Relaxed structures: P63mc InN(10-10) on I-42m Cu2HgGeS4(001)

3 cells of InN(10-10) on 2 of Cu2HgGeS4(001), with [0001] along [100]; the film is strained by +3.4% and −4.0% in the plane and +0.1% along its normal. The learned potential PET-MAD placed the film on the substrate, for up to three pairs of terminations. DFT then relaxed up to 6 Å on each side of the interface, with the rest of the substrate held and the rest of the film rigid, and the same atoms of each slab alone.

The strained slab of P63mc InN(10-10) alone (48 In and 48 N atoms), relaxed in r2SCAN+rVV10:
96
Lattice="5.4911 0 0 0 10.9823 0 0 0 35.84" pbc="T T F"
N 0.314 0.23 6.714
N 0.314 3.891 6.714
N 0.314 7.551 6.714
In 2.353 0.23 6.933
In 2.353 3.891 6.933
In 2.353 7.551 6.933
In 5.258 2.06 7.618
In 5.258 5.721 7.618
In 5.258 9.382 7.618
N 3.112 2.06 7.69
N 3.112 5.721 7.69
N 3.112 9.382 7.69
N 0.331 2.062 9.762
In 2.481 2.061 9.797
N 0.331 5.723 9.762
In 2.481 5.722 9.797
N 0.331 9.383 9.762
In 2.481 9.383 9.797
N 3.091 0.231 10.742
In 5.253 0.232 10.737
N 3.091 3.892 10.742
In 5.253 3.892 10.737
N 3.091 7.553 10.742
In 5.253 7.553 10.737
N 0.337 0.235 12.824
In 2.494 0.232 12.817
N 0.337 3.895 12.824
In 2.494 3.892 12.817
N 0.337 7.556 12.824
In 2.494 7.553 12.817
N 3.082 2.064 13.809
In 5.239 2.063 13.817
N 3.082 5.725 13.809
In 5.239 5.724 13.817
N 3.082 9.386 13.809
In 5.239 9.385 13.817
N 0.337 2.065 15.893
In 2.494 2.062 15.885
N 0.337 5.726 15.893
In 2.494 5.723 15.885
N 0.337 9.386 15.893
In 2.494 9.384 15.885
N 3.082 0.234 16.878
In 5.239 0.233 16.886
N 3.082 3.894 16.878
In 5.239 3.894 16.886
N 3.082 7.555 16.878
In 5.239 7.555 16.886
N 0.337 0.235 18.961
In 2.494 0.232 18.954
N 0.337 3.895 18.961
In 2.494 3.892 18.954
N 0.337 7.556 18.961
In 2.494 7.553 18.954
N 3.082 2.064 19.946
N 3.082 5.725 19.946
N 3.082 9.386 19.946
In 5.239 2.063 19.954
In 5.239 5.724 19.954
In 5.239 9.385 19.954
N 0.337 2.065 22.03
In 2.494 2.062 22.023
N 0.337 5.726 22.03
In 2.494 5.723 22.023
N 0.337 9.386 22.03
In 2.494 9.384 22.023
N 3.082 0.234 23.015
In 5.239 0.233 23.023
N 3.082 3.894 23.015
In 5.239 3.894 23.023
N 3.082 7.555 23.015
In 5.239 7.555 23.023
N 0.347 0.231 25.099
In 2.508 0.23 25.099
N 0.347 3.892 25.099
In 2.508 3.891 25.099
N 0.347 7.553 25.099
In 2.508 7.552 25.099
In 5.226 2.061 26.033
In 5.226 5.722 26.033
In 5.226 9.383 26.033
N 3.078 2.061 26.081
N 3.078 5.722 26.081
N 3.078 9.383 26.081
N 0.367 2.059 28.151
In 2.514 2.059 28.221
N 0.367 5.72 28.151
In 2.514 5.72 28.221
N 0.367 9.381 28.151
In 2.514 9.38 28.221
In 5.093 0.229 28.885
In 5.093 3.889 28.885
In 5.093 7.55 28.885
N 3.065 0.228 29.132
N 3.065 3.889 29.132
N 3.065 7.55 29.132
